Relaxed crystal structures

NiSe (P63/mmc), relaxed in r2SCAN+rVV10:
{"group": "P6_3/mmc", "cell": {"a": 3.667, "c": 5.465}, "sites": [["Ni", "2a", 0, 0, 0], ["Se", "2c", "1/3", "2/3", 0.25]]}

NiFeSe2 (Pmma), relaxed in r2SCAN+rVV10:
{"group": "Pmma", "cell": {"a": 5.673, "b": 3.647, "c": 6.513}, "sites": [["Ni", "2a", 0, 0, 0], ["Fe", "2d", 0, 0.5, 0.5], ["Se", "2e", 0.25, 0, 0.3243], ["Se", "2f", 0.25, 0.5, 0.8408]]}

Ni2MnSe3 (P63/mcm), relaxed in r2SCAN+rVV10:
{"group": "P6_3/mcm", "cell": {"a": 6.367, "c": 5.844}, "sites": [["Mn", "2b", 0, 0, 0], ["Ni", "4d", "1/3", "2/3", 0], ["Se", "6g", 0.3452, 0, 0.25]]}

Mn5P2Se2 (P-3m1), relaxed in r2SCAN+rVV10:
{"group": "P-3m1", "cell": {"a": 3.861, "c": 12.242}, "sites": [["Mn", "1a", 0, 0, 0], ["Mn", "2c", 0, 0, 0.2553], ["Mn", "2d", "1/3", "2/3", 0.4331], ["P", "2d", "1/3", "2/3", 0.632], ["Se", "2d", "1/3", "2/3", 0.1248]]}

Mn4P2Se (I-4m2), relaxed in r2SCAN+rVV10:
{"group": "I-4m2", "cell": {"a": 3.988, "c": 17.507}, "sites": [["Mn", "2c", 0, 0.5, 0.25], ["Mn", "2d", 0, 0.5, 0.75], ["Mn", "4f", 0, 0.5, 0.0864], ["P", "4e", 0, 0, 0.3285], ["Se", "2a", 0, 0, 0]]}

Ni2MnSe3 (P63/mmc), relaxed in r2SCAN+rVV10:
{"group": "P6_3/mmc", "cell": {"a": 3.692, "c": 17.265}, "sites": [["Mn", "2a", 0, 0, 0], ["Ni", "4e", 0, 0, 0.1706], ["Se", "4f", "1/3", "2/3", 0.0915], ["Se", "2d", "1/3", "2/3", 0.75]]}

Ni2MnSe3 (P-6m2), relaxed in r2SCAN+rVV10:
{"group": "P-6m2", "cell": {"a": 3.699, "c": 17.215}, "sites": [["Mn", "2g", 0, 0, 0.0921], ["Ni", "2g", 0, 0, 0.2629], ["Ni", "2g", 0, 0, 0.4212], ["Se", "1c", "1/3", "2/3", 0], ["Se", "2i", "2/3", "1/3", 0.1838], ["Se", "2h", "1/3", "2/3", 0.3426], ["Se", "1f", "2/3", "1/3", 0.5]]}
